Relaxed structures: I-42d CuAlS2(101) on Fm-3m HfO2(111)

3 cells of CuAlS2(101) on 8 of HfO2(111), with [11-1] along [1-21]; the film is strained by −1.2% and −3.9% in the plane and +2.5% along its normal. The learned potential PET-MAD placed the film on the substrate, for up to three pairs of terminations. DFT then relaxed up to 6 Å on each side of the interface, with the rest of the substrate held and the rest of the film rigid, and the same atoms of each slab alone.

The interface (24 Al, 24 Cu, 56 Hf, 112 O and 48 S atoms), relaxed in r2SCAN+rVV10:
264
Lattice="0 6.1702 0 -14.2494 0 0 0 0 53.76" pbc="T T F"
O -14.248 2.056 7.34
O -10.685 2.056 7.34
O -7.123 2.056 7.34
O -3.56 2.056 7.34
O -12.466 5.141 7.34
O -8.904 5.141 7.34
O -5.342 5.141 7.34
O -1.779 5.141 7.34
Hf -12.471 3.079 8.139
Hf -8.909 3.079 8.139
Hf -5.346 3.079 8.139
Hf -1.784 3.079 8.139
Hf -10.69 6.164 8.139
Hf -7.128 6.164 8.139
Hf -3.565 6.164 8.139
Hf -0.003 6.164 8.139
O -12.467 1.027 8.871
O -8.905 1.027 8.871
O -5.343 1.027 8.871
O -1.78 1.027 8.871
O -10.686 4.112 8.871
O -7.124 4.112 8.871
O -3.561 4.112 8.871
O 0.001 4.112 8.871
O -12.468 3.083 10.273
O -8.906 3.083 10.273
O -5.343 3.083 10.273
O -1.781 3.083 10.273
O -10.687 6.168 10.273
O -7.125 6.168 10.273
O -3.562 6.168 10.273
O 0 6.168 10.273
Hf -12.474 1.026 11.015
Hf -8.912 1.026 11.015
Hf -5.35 1.026 11.015
Hf -1.787 1.026 11.015
Hf -10.693 4.111 11.015
Hf -7.131 4.111 11.015
Hf -3.568 4.111 11.015
Hf -0.006 4.111 11.015
O -10.687 2.055 11.743
O -7.125 2.055 11.743
O -3.563 2.055 11.743
O 0 2.055 11.743
O -12.469 5.14 11.743
O -8.906 5.14 11.743
O -5.344 5.14 11.743
O -1.782 5.14 11.743
O -12.468 1.028 13.21
O -8.906 1.028 13.21
O -5.343 1.028 13.21
O -1.781 1.028 13.21
O -10.687 4.114 13.21
O -7.125 4.114 13.21
O -3.562 4.114 13.21
O 0 4.114 13.21
Hf -10.687 2.057 13.937
Hf -7.125 2.057 13.937
Hf -3.562 2.057 13.937
Hf 0 2.057 13.937
Hf -12.468 5.142 13.937
Hf -8.906 5.142 13.937
Hf -5.343 5.142 13.937
Hf -1.781 5.142 13.937
O -10.687 0 14.664
O -7.125 0 14.664
O -3.562 0 14.664
O 0 0 14.664
O -12.468 3.085 14.664
O -8.906 3.085 14.664
O -5.343 3.085 14.664
O -1.781 3.085 14.664
O -10.687 2.057 16.119
O -7.125 2.057 16.119
O -3.562 2.057 16.119
O 0 2.057 16.119
O -12.468 5.142 16.119
O -8.906 5.142 16.119
O -5.343 5.142 16.119
O -1.781 5.142 16.119
Hf -10.687 0 16.846
Hf -7.125 0 16.846
Hf -3.562 0 16.846
Hf 0 0 16.846
Hf -12.468 3.085 16.846
Hf -8.906 3.085 16.846
Hf -5.343 3.085 16.846
Hf -1.781 3.085 16.846
O -12.468 1.028 17.573
O -8.906 1.028 17.573
O -5.343 1.028 17.573
O -1.781 1.028 17.573
O -10.687 4.114 17.573
O -7.125 4.114 17.573
O -3.562 4.114 17.573
O 0 4.114 17.573
O -10.687 0 19.027
O -7.125 0 19.027
O -3.562 0 19.027
O 0 0 19.027
O -12.468 3.085 19.027
O -8.906 3.085 19.027
O -5.343 3.085 19.027
O -1.781 3.085 19.027
Hf -12.468 1.028 19.755
Hf -8.906 1.028 19.755
Hf -5.343 1.028 19.755
Hf -1.781 1.028 19.755
Hf -10.687 4.114 19.755
Hf -7.125 4.114 19.755
Hf -3.562 4.114 19.755
Hf 0 4.114 19.755
O -10.687 2.057 20.482
O -7.125 2.057 20.482
O -3.562 2.057 20.482
O 0 2.057 20.482
O -12.468 5.142 20.482
O -8.906 5.142 20.482
O -5.343 5.142 20.482
O -1.781 5.142 20.482
O -12.452 0.952 21.942
O -5.321 1.012 21.916
O -1.804 1.056 21.865
O -7.102 4.148 21.904
O -8.907 1.004 21.994
O -10.697 4.129 21.972
O -3.585 4.099 21.962
O -14.236 4.159 21.975
Hf -3.537 2.018 22.584
Hf -5.312 5.138 22.632
Hf -10.671 2.028 22.698
Hf -14.238 2.1 22.67
Hf -7.181 2.08 22.69
Hf -8.933 5.124 22.675
Hf -1.779 5.153 22.684
Hf -12.501 5.132 22.754
O -3.475 0.045 23.379
O -0.159 0.167 23.418
O -12.404 2.922 23.362
O -5.487 3.029 23.427
O -1.774 3.082 23.364
O -8.834 3.196 23.385
O -6.996 6.151 23.425
O -10.732 6.105 23.532
O -3.568 2.136 24.709
O -13.065 4.766 24.721
O -10.456 2.123 24.819
O -5.082 5.072 24.826
O -7.407 1.927 24.995
O -0.06 2.366 25.024
O -1.875 5.028 25.02
O -8.797 5.313 24.952
Hf -12.332 2.988 25.524
Hf -5.448 3.006 25.502
Hf -1.944 3.027 25.532
Hf -6.848 6.069 25.48
Hf -0.054 0.139 25.575
Hf -3.506 0.196 25.586
O -12.4 0.864 25.618
Hf -10.567 0.08 25.669
Hf -8.905 3.281 25.725
O -5.32 1.06 26.128
O -10.809 4.255 26.097
O -1.824 1.115 26.218
O -6.952 4.151 26.171
O -3.859 3.496 26.752
O -9.431 1.188 26.938
O -14.162 5.283 27.214
S -13.005 2.095 28.035
S -3.656 6.085 28.181
S -8.749 3.788 28.257
Al -3.789 3.909 28.484
Al -8.955 1.594 28.6
Al -13.489 6.038 28.618
S -6.941 0.648 28.867
S -1.889 2.929 29.029
S -11.543 5.091 29.103
Al -7.317 4.785 29.69
Al -2.472 0.917 29.789
Al -11.998 3.029 29.797
S -5.382 3.71 30.11
S -10.228 1.766 30.423
S -0.617 6.008 30.377
Cu -5.946 1.597 30.78
Cu -1.13 3.867 30.964
Cu -10.622 5.794 31.044
S -3.926 0.732 31.508
S -13.409 2.88 31.547
S -8.62 4.842 31.532
Cu -4.507 4.731 32.018
Cu -13.886 0.764 32.188
Cu -9.143 2.727 32.163
S -7.191 1.718 32.732
S -2.521 3.793 32.763
S -12.002 5.853 32.81
Al -2.989 1.678 33.328
Al -7.719 5.807 33.34
Al -12.47 3.753 33.363
S -1.063 0.674 33.941
S -10.563 2.73 33.941
S -5.813 4.787 33.941
Al -11.048 0.644 34.571
Al -6.298 2.701 34.571
Al -1.548 4.758 34.571
S -4.368 1.704 35.112
S -13.868 3.761 35.112
S -9.118 5.818 35.112
Cu -0.149 1.656 35.782
Cu -9.649 3.713 35.782
Cu -4.899 5.769 35.782
S -12.435 0.661 36.352
S -7.685 2.718 36.352
S -2.935 4.775 36.352
Cu -8.205 0.595 36.972
Cu -3.455 2.652 36.972
Cu -12.955 4.709 36.972
S -1.506 1.672 37.604
S -11.005 3.729 37.604
S -6.256 5.785 37.604
Al -11.514 1.634 38.162
Al -6.764 3.691 38.162
Al -2.014 5.747 38.162
S -9.597 0.64 38.769
S -4.847 2.696 38.769
S -0.098 4.753 38.769
Al -5.332 0.61 39.399
Al -0.582 2.667 39.399
Al -10.082 4.724 39.399
S -12.902 1.67 39.94
S -8.152 3.727 39.94
S -3.402 5.784 39.94
Cu -8.683 1.622 40.61
Cu -3.933 3.679 40.61
Cu -13.433 5.735 40.61
S -6.719 0.627 41.18
S -1.97 2.684 41.18
S -11.469 4.74 41.18
Cu -2.473 0.55 41.792
Cu -11.973 2.607 41.792
Cu -7.223 4.663 41.792
S -10.023 1.627 42.437
S -5.273 3.684 42.437
S -0.523 5.74 42.437
Al -5.768 1.584 42.975
Al -1.018 3.641 42.975
Al -10.518 5.698 42.975
S -3.881 0.511 43.574
S -13.381 2.567 43.574
S -8.631 4.624 43.574
Al -13.921 0.509 44.346
Al -9.171 2.565 44.346
Al -4.421 4.622 44.346
S -7.225 1.424 44.703
S -2.475 3.48 44.703
S -11.975 5.537 44.703
Cu -2.411 1.246 45.085
Cu -11.911 3.302 45.085
Cu -7.161 5.359 45.085
Cu -11.044 0.975 45.717
Cu -6.294 3.032 45.717
Cu -1.545 5.088 45.717
S -0.65 0.722 46.335
S -10.15 2.779 46.335
S -5.4 4.835 46.335

The strained slab of I-42d CuAlS2(101) alone (24 Al, 24 Cu and 48 S atoms), relaxed in r2SCAN+rVV10:
96
Lattice="0 6.1702 0 -14.2494 0 0 0 0 32" pbc="T T F"
S -13.041 1.788 6.794
S -8.29 3.844 6.794
S -3.542 5.902 6.793
S -6.753 0.712 7.802
S -2.005 2.768 7.802
S -11.504 4.825 7.803
Al -8.484 2.028 7.915
Al -3.735 4.086 7.914
Al -13.235 6.142 7.915
Al -2.595 0.753 8.501
Al -12.095 2.81 8.502
Al -7.344 4.867 8.502
S -10.227 1.698 9.216
S -5.477 3.755 9.216
S -0.728 5.811 9.216
Cu -5.968 1.591 9.75
Cu -1.218 3.647 9.749
Cu -10.718 5.704 9.75
S -3.927 0.706 10.352
S -13.428 2.763 10.352
S -8.677 4.82 10.352
Cu -13.936 0.635 10.97
Cu -9.186 2.691 10.97
Cu -4.436 4.748 10.97
S -7.258 1.661 11.63
S -2.508 3.717 11.63
S -12.008 5.774 11.63
Al -2.998 1.611 12.182
Al -12.497 3.668 12.182
Al -7.748 5.725 12.182
S -1.077 0.609 12.792
S -10.577 2.666 12.792
S -5.827 4.723 12.792
Al -11.061 0.58 13.422
Al -6.312 2.637 13.422
Al -1.562 4.694 13.422
S -4.382 1.64 13.963
S -13.881 3.697 13.963
S -9.131 5.754 13.963
Cu -0.163 1.592 14.633
Cu -9.662 3.648 14.633
Cu -4.912 5.705 14.633
S -12.449 0.597 15.203
S -7.699 2.654 15.203
S -2.949 4.71 15.203
Cu -8.219 0.531 15.823
Cu -3.469 2.588 15.823
Cu -12.969 4.644 15.823
S -1.52 1.608 16.455
S -11.019 3.664 16.455
S -6.269 5.721 16.455
Al -11.527 1.57 17.013
Al -6.777 3.627 17.013
Al -2.028 5.683 17.013
S -9.611 0.575 17.62
S -4.861 2.632 17.62
S -0.111 4.689 17.62
Al -5.346 0.546 18.25
Al -0.596 2.603 18.25
Al -10.096 4.66 18.25
S -12.916 1.606 18.791
S -8.166 3.663 18.791
S -3.416 5.72 18.791
Cu -8.697 1.558 19.461
Cu -3.947 3.614 19.461
Cu -13.446 5.671 19.461
S -6.733 0.563 20.031
S -1.983 2.62 20.031
S -11.483 4.676 20.031
Cu -2.487 0.486 20.643
Cu -11.986 2.542 20.643
Cu -7.237 4.599 20.643
S -10.037 1.563 21.288
S -5.287 3.62 21.288
S -0.537 5.676 21.288
Al -5.782 1.52 21.826
Al -1.032 3.577 21.826
Al -10.532 5.634 21.826
S -3.895 0.447 22.425
S -13.395 2.503 22.425
S -8.645 4.56 22.425
Al -13.934 0.444 23.197
Al -9.185 2.501 23.197
Al -4.435 4.558 23.197
S -7.239 1.359 23.553
S -2.489 3.416 23.553
S -11.988 5.473 23.553
Cu -2.425 1.181 23.936
Cu -11.925 3.238 23.936
Cu -7.175 5.295 23.936
Cu -11.058 0.911 24.568
Cu -6.308 2.967 24.568
Cu -1.558 5.024 24.568
S -0.664 0.658 25.186
S -10.164 2.714 25.186
S -5.414 4.771 25.186

The interface (24 Al, 24 Cu, 56 Hf, 112 O and 48 S atoms), relaxed in r2SCAN+rVV10:
264
Lattice="0 6.1702 0 -14.2494 0 0 0 0 53.76" pbc="T T F"
O -14.248 2.056 7.171
O -10.685 2.056 7.171
O -7.123 2.056 7.171
O -3.56 2.056 7.171
O -12.466 5.141 7.171
O -8.904 5.141 7.171
O -5.342 5.141 7.171
O -1.779 5.141 7.171
Hf -12.471 3.079 7.969
Hf -8.909 3.079 7.969
Hf -5.346 3.079 7.969
Hf -1.784 3.079 7.969
Hf -10.69 6.164 7.969
Hf -7.128 6.164 7.969
Hf -3.565 6.164 7.969
Hf -0.003 6.164 7.969
O -12.467 1.027 8.702
O -8.905 1.027 8.702
O -5.343 1.027 8.702
O -1.78 1.027 8.702
O -10.686 4.112 8.702
O -7.124 4.112 8.702
O -3.561 4.112 8.702
O 0.001 4.112 8.702
O -12.468 3.083 10.103
O -8.906 3.083 10.103
O -5.343 3.083 10.103
O -1.781 3.083 10.103
O -10.687 6.168 10.103
O -7.125 6.168 10.103
O -3.562 6.168 10.103
O 0 6.168 10.103
Hf -12.474 1.026 10.845
Hf -8.912 1.026 10.845
Hf -5.35 1.026 10.845
Hf -1.787 1.026 10.845
Hf -10.693 4.111 10.845
Hf -7.131 4.111 10.845
Hf -3.568 4.111 10.845
Hf -0.006 4.111 10.845
O -10.687 2.055 11.573
O -7.125 2.055 11.573
O -3.563 2.055 11.573
O 0 2.055 11.573
O -12.469 5.14 11.573
O -8.906 5.14 11.573
O -5.344 5.14 11.573
O -1.782 5.14 11.573
O -12.468 1.028 13.04
O -8.906 1.028 13.04
O -5.343 1.028 13.04
O -1.781 1.028 13.04
O -10.687 4.114 13.04
O -7.125 4.114 13.04
O -3.562 4.114 13.04
O 0 4.114 13.04
Hf -10.687 2.057 13.768
Hf -7.125 2.057 13.768
Hf -3.562 2.057 13.768
Hf 0 2.057 13.768
Hf -12.468 5.142 13.768
Hf -8.906 5.142 13.768
Hf -5.343 5.142 13.768
Hf -1.781 5.142 13.768
O -10.687 0 14.495
O -7.125 0 14.495
O -3.562 0 14.495
O 0 0 14.495
O -12.468 3.085 14.495
O -8.906 3.085 14.495
O -5.343 3.085 14.495
O -1.781 3.085 14.495
O -10.687 2.057 15.949
O -7.125 2.057 15.949
O -3.562 2.057 15.949
O 0 2.057 15.949
O -12.468 5.142 15.949
O -8.906 5.142 15.949
O -5.343 5.142 15.949
O -1.781 5.142 15.949
Hf -10.687 0 16.676
Hf -7.125 0 16.676
Hf -3.562 0 16.676
Hf 0 0 16.676
Hf -12.468 3.085 16.676
Hf -8.906 3.085 16.676
Hf -5.343 3.085 16.676
Hf -1.781 3.085 16.676
O -12.468 1.028 17.404
O -8.906 1.028 17.404
O -5.343 1.028 17.404
O -1.781 1.028 17.404
O -10.687 4.114 17.404
O -7.125 4.114 17.404
O -3.562 4.114 17.404
O 0 4.114 17.404
O -10.687 0 18.858
O -7.125 0 18.858
O -3.562 0 18.858
O 0 0 18.858
O -12.468 3.085 18.858
O -8.906 3.085 18.858
O -5.343 3.085 18.858
O -1.781 3.085 18.858
Hf -12.468 1.028 19.585
Hf -8.906 1.028 19.585
Hf -5.343 1.028 19.585
Hf -1.781 1.028 19.585
Hf -10.687 4.114 19.585
Hf -7.125 4.114 19.585
Hf -3.562 4.114 19.585
Hf 0 4.114 19.585
O -10.687 2.057 20.312
O -7.125 2.057 20.312
O -3.562 2.057 20.312
O 0 2.057 20.312
O -12.468 5.142 20.312
O -8.906 5.142 20.312
O -5.343 5.142 20.312
O -1.781 5.142 20.312
O -12.486 0.936 21.719
O -8.876 0.993 21.784
O -1.778 0.999 21.76
O -5.361 1.065 21.821
O -7.13 4.087 21.795
O -3.53 4.092 21.783
O -10.627 4.231 21.787
O -0.088 4.186 21.817
Hf -7.152 2.045 22.483
Hf -3.565 2.034 22.536
Hf -14.197 2.08 22.519
Hf -10.753 2.083 22.496
Hf -12.465 5.123 22.51
Hf -8.891 5.146 22.498
Hf -1.801 5.167 22.453
Hf -5.329 5.17 22.578
O -12.46 3.071 22.809
O -8.951 3.046 23.222
O -3.54 6.153 23.218
O -14.204 0.102 23.341
O -10.762 0.128 23.332
O -1.822 2.959 23.31
O -5.295 3.184 23.339
O -7.105 6.095 23.286
O -7.169 2.021 24.553
O -9.002 5.126 24.636
O -1.764 5.087 24.61
O -14.034 2.341 24.699
O -10.859 2.304 24.727
O -12.47 4.871 24.665
O -3.655 1.899 24.784
O -5.259 5.372 24.812
Hf -8.882 3.085 25.299
Hf -10.694 0.018 25.403
Hf -7.159 0.04 25.428
Hf -1.786 3.034 25.366
Hf -5.373 3.091 25.434
Hf -3.367 6.056 25.42
Hf -14.165 6.156 25.389
Hf -12.434 3.089 25.806
O -7.125 4.096 25.937
O -1.566 1.055 26.017
O -9.011 1.096 26.09
O -12.459 0.859 26.161
O -3.527 4.03 26.156
O -5.816 1.31 26.447
O -10.663 4.29 26.436
O -0.152 4.298 26.388
Cu -0.515 3.803 28.246
S -3.323 0.448 28.264
Cu -10.098 4.891 28.252
Cu -5.355 1.222 28.381
S -12.824 2.638 28.446
S -7.919 4.928 28.454
Cu -13.376 0.756 29.477
Cu -8.622 3.1 29.49
Cu -3.96 4.925 29.518
S -2.114 3.616 29.698
S -11.536 5.69 29.732
S -6.861 1.716 29.856
Al -2.665 1.46 30.132
Al -12.101 3.604 30.301
Al -7.359 5.752 30.384
S -0.754 0.503 30.919
S -10.195 2.593 30.962
S -5.461 4.732 31.087
Al -1.15 4.555 31.537
Al -10.63 0.485 31.572
Al -5.834 2.606 31.628
S -3.894 1.591 32.053
S -13.462 3.592 32.104
S -8.729 5.663 32.166
Cu -13.992 1.464 32.738
Cu -9.201 3.527 32.785
Cu -4.389 5.689 32.848
S -12.016 0.484 33.35
S -7.241 2.531 33.381
S -2.479 4.587 33.358
Cu -7.76 0.398 33.98
Cu -3.01 2.455 33.98
Cu -12.51 4.511 33.98
S -1.061 1.475 34.612
S -10.561 3.531 34.612
S -5.811 5.588 34.612
Al -11.069 1.437 35.17
Al -6.319 3.494 35.17
Al -1.569 5.55 35.17
S -9.152 0.442 35.777
S -4.402 2.499 35.777
S -13.902 4.556 35.777
Al -4.887 0.413 36.407
Al -0.137 2.47 36.407
Al -9.637 4.527 36.407
S -12.457 1.473 36.948
S -7.707 3.53 36.948
S -2.957 5.587 36.948
Cu -8.238 1.425 37.617
Cu -3.488 3.481 37.617
Cu -12.988 5.538 37.617
S -6.274 0.43 38.188
S -1.525 2.486 38.188
S -11.024 4.543 38.188
Cu -2.045 0.364 38.808
Cu -11.544 2.421 38.808
Cu -6.794 4.477 38.808
S -9.595 1.441 39.44
S -4.845 3.497 39.44
S -0.095 5.554 39.44
Al -5.353 1.403 39.998
Al -0.603 3.459 39.998
Al -10.103 5.516 39.998
S -3.437 0.408 40.605
S -12.936 2.465 40.605
S -8.187 4.522 40.605
Al -13.421 0.379 41.235
Al -8.671 2.436 41.235
Al -3.922 4.492 41.235
S -6.749 1.408 41.764
S -1.999 3.465 41.764
S -11.499 5.522 41.764
Cu -2.428 1.345 42.476
Cu -11.927 3.401 42.476
Cu -7.178 5.458 42.476
S -0.509 0.284 43.034
S -10.009 2.34 43.034
S -5.259 4.397 43.034
Cu -10.713 0.216 43.72
Cu -5.963 2.272 43.72
Cu -1.213 4.329 43.72
S -3.942 1.294 44.158
S -13.441 3.351 44.158
S -8.691 5.408 44.158
Al -13.83 1.234 44.891
Al -9.08 3.29 44.891
Al -4.331 5.347 44.891
Al -7.2 0.277 45.401
Al -2.45 2.334 45.401
Al -11.95 4.391 45.401
S -11.917 0.379 45.625
S -7.167 2.436 45.625
S -2.418 4.493 45.625
S -0.994 1.283 46.574
S -10.493 3.34 46.574
S -5.743 5.397 46.574

The strained slab of I-42d CuAlS2(101) alone (24 Al, 24 Cu and 48 S atoms), relaxed in r2SCAN+rVV10:
96
Lattice="0 6.1702 0 -14.2494 0 0 0 0 32" pbc="T T F"
S -3.187 0.639 6.822
S -12.686 2.696 6.822
S -7.936 4.753 6.822
Cu -5.133 1.21 7.404
Cu -0.384 3.266 7.404
Cu -9.883 5.323 7.404
Cu -13.444 1.024 8.07
Cu -8.694 3.08 8.07
Cu -3.945 5.137 8.07
S -6.96 1.617 8.429
S -2.21 3.673 8.429
S -11.71 5.73 8.429
Al -2.668 1.48 8.82
Al -12.167 3.537 8.82
Al -7.417 5.594 8.82
S -0.741 0.534 9.574
S -10.24 2.591 9.574
S -5.49 4.648 9.574
Al -10.634 0.473 10.203
Al -5.885 2.53 10.203
Al -1.135 4.586 10.203
S -3.956 1.531 10.711
S -13.456 3.587 10.711
S -8.706 5.644 10.711
Cu -13.975 1.48 11.385
Cu -9.225 3.537 11.385
Cu -4.475 5.593 11.385
S -12.02 0.46 11.973
S -7.27 2.517 11.973
S -2.52 4.574 11.973
Cu -7.776 0.374 12.584
Cu -3.027 2.43 12.584
Cu -12.526 4.487 12.584
S -1.077 1.45 13.216
S -10.577 3.507 13.216
S -5.827 5.564 13.216
Al -11.085 1.413 13.774
Al -6.335 3.469 13.774
Al -1.585 5.526 13.774
S -9.168 0.418 14.38
S -4.419 2.475 14.38
S -13.918 4.532 14.38
Al -4.904 0.389 15.011
Al -0.154 2.446 15.011
Al -9.653 4.502 15.011
S -12.473 1.449 15.551
S -7.723 3.506 15.551
S -2.974 5.562 15.551
Cu -8.254 1.4 16.221
Cu -3.504 3.457 16.221
Cu -13.004 5.514 16.221
S -6.291 0.406 16.791
S -1.541 2.462 16.791
S -11.041 4.519 16.791
Cu -2.061 0.34 17.412
Cu -11.561 2.396 17.412
Cu -6.811 4.453 17.412
S -9.611 1.416 18.044
S -4.861 3.473 18.044
S -0.112 5.53 18.044
Al -5.369 1.379 18.602
Al -0.62 3.435 18.602
Al -10.119 5.492 18.602
S -3.453 0.384 19.208
S -12.953 2.441 19.208
S -8.203 4.497 19.208
Al -13.438 0.355 19.839
Al -8.688 2.412 19.839
Al -3.938 4.468 19.839
S -6.766 1.384 20.368
S -2.016 3.441 20.368
S -11.515 5.498 20.368
Cu -2.444 1.32 21.079
Cu -11.944 3.377 21.079
Cu -7.194 5.434 21.079
S -0.525 0.259 21.637
S -10.025 2.316 21.637
S -5.275 4.373 21.637
Cu -10.729 0.191 22.324
Cu -5.979 2.248 22.324
Cu -1.229 4.305 22.324
S -3.958 1.27 22.762
S -13.458 3.327 22.762
S -8.708 5.384 22.762
Al -13.847 1.209 23.495
Al -9.097 3.266 23.495
Al -4.347 5.323 23.495
Al -7.216 0.253 24.004
Al -2.467 2.31 24.004
Al -11.966 4.367 24.004
S -11.934 0.355 24.229
S -7.184 2.412 24.229
S -2.434 4.468 24.229
S -1.01 1.259 25.178
S -10.509 3.316 25.178
S -5.76 5.373 25.178
